Relaxed point defects in BiSb3Se6 (P21/m)

Each is one defect in a periodic cell, named by the atoms that it adds and removes. Nearby atoms may have rearranged, and its site needn't be the most stable one. Unless it was free, the lattice is the bulk crystal's, which may come from another functional.

Bi in place of one Se atom (Bi7Sb18Se35, charge -1), relaxed in r2SCAN+rVV10:
60
Lattice="11.9117 0 0.0757 0 12.1012 0 -3.3944 0 11.8039" pbc="T T T"
Se 10.17 10.986 0.247
Se 10.149 3.048 0.275
Se 10.203 7.011 0.323
Sb 7.387 3.033 0.904
Sb 7.452 7.053 0.948
Sb 7.405 11.066 0.898
Se 4.499 3.09 1.2
Se 4.501 7.063 1.181
Se 4.526 11.037 1.221
Sb 10.7 0.959 1.925
Sb 10.681 5.001 2.134
Sb 10.689 9.026 2.093
Se 8.304 0.967 2.957
Se 8.314 9.018 3.123
Se 8.309 5.05 3.154
Se 2.031 1 3.487
Se 2.02 5.036 3.527
Se 2.023 9.066 3.53
Sb 3.739 3.02 4.214
Sb 3.738 11.059 4.214
Sb 3.74 7.041 4.256
Se -0.926 2.977 4.474
Se -0.878 7.02 4.504
Se -0.905 11.05 4.477
Se 5.921 1.028 5.049
Se 5.814 5.045 5.234
Se 5.821 9.067 5.219
Bi 8.25 7.113 5.797
Bi 8.218 11.158 5.849
Bi 0.481 0.949 5.894
Bi 8.176 3.086 5.866
Bi 0.437 4.963 5.936
Bi 0.452 9.035 5.962
Se 2.732 3.003 6.686
Se 2.738 7.046 6.694
Se 2.727 11.091 6.685
Se 9.556 1.043 7.335
Se 9.555 5.075 7.348
Se 9.559 9.116 7.334
Sb 4.871 1.027 7.483
Sb 4.865 5.079 7.676
Sb 4.881 9.084 7.662
Se 6.565 3.01 8.303
Se 6.586 7.065 8.335
Se 6.58 11.113 8.283
Se 0.321 2.968 9.037
Se 0.318 7.093 8.953
Se 0.311 11.19 9.028
Sb -2.158 7.099 9.726
Sb -2.217 3.051 9.769
Sb -2.222 11.155 9.765
Bi 3.886 1.007 10.527
Se 3.851 5.089 10.863
Se 3.844 8.999 10.857
Sb 0.937 1.019 11.025
Sb 0.944 5.045 11.125
Sb 0.943 9.092 11.134
Se -2.073 1.043 11.563
Se -1.874 5.074 11.569
Se -1.874 9.107 11.57
